Relaxed surfaces of YF3 (P-3c1)

Miller indices refer to the conventional cell with roughly a = 6.8 Å, c = 6.9 Å. A slab's termination, or an adsorbate's site, needn't be the most stable one. Unless it was free, the lattice is the bulk crystal's, which may come from another functional.

A (0001) slab with CO added as an adsorbate (CF36OY12), relaxed in r2SCAN with the first 36 atoms held:
50
Lattice="6.7654 0 0 -3.3827 5.859 0 0 0 28.1045" pbc="T T F"
F 2.428 0.569 6.464
F 5.058 1.819 6.464
F 2.661 3.471 6.464
F 0 3.906 6.845
F 0 0 7.57
Y 4.369 0.049 7.615
Y 1.24 2.051 7.615
Y 4.539 3.759 7.615
F 3.383 1.953 8.389
F -0.828 2.329 8.761
F 1.779 3.978 8.761
F -0.952 5.411 8.761
F 4.696 0.285 9.88
F 1.281 1.649 9.88
F 4.171 3.925 9.88
F 0 3.906 10.596
Y -1.108 2.009 11.063
Y 2.197 3.895 11.063
Y -1.089 5.814 11.063
F 0 0 11.349
F 3.383 1.953 11.318
F 0.796 2.264 12.289
F -1.82 4.037 12.289
F 1.024 5.416 12.289
F 2.359 0.443 13.315
F 5.203 1.822 13.315
F 2.587 3.595 13.315
F 0 0 14.255
F 0 3.906 14.286
Y 4.471 0.045 14.541
Y 1.186 1.964 14.541
Y 4.491 3.85 14.541
F 3.383 1.953 15.008
F -0.788 1.934 15.725
F 2.102 4.21 15.725
F -1.314 5.574 15.725
F 4.215 3.535 16.832
F 4.343 0.44 16.853
F 1.591 1.878 16.857
F 0.006 3.913 17.223
Y -1.145 2.095 17.972
Y 2.151 3.812 17.976
Y -0.983 5.805 18.029
F -3.372 5.853 18.056
F 3.4 1.972 18.74
F -1.677 3.975 19.139
F 0.716 2.422 19.162
F 0.984 5.285 19.163
C 1.915 0.461 20.663
O 1.756 0.649 21.759
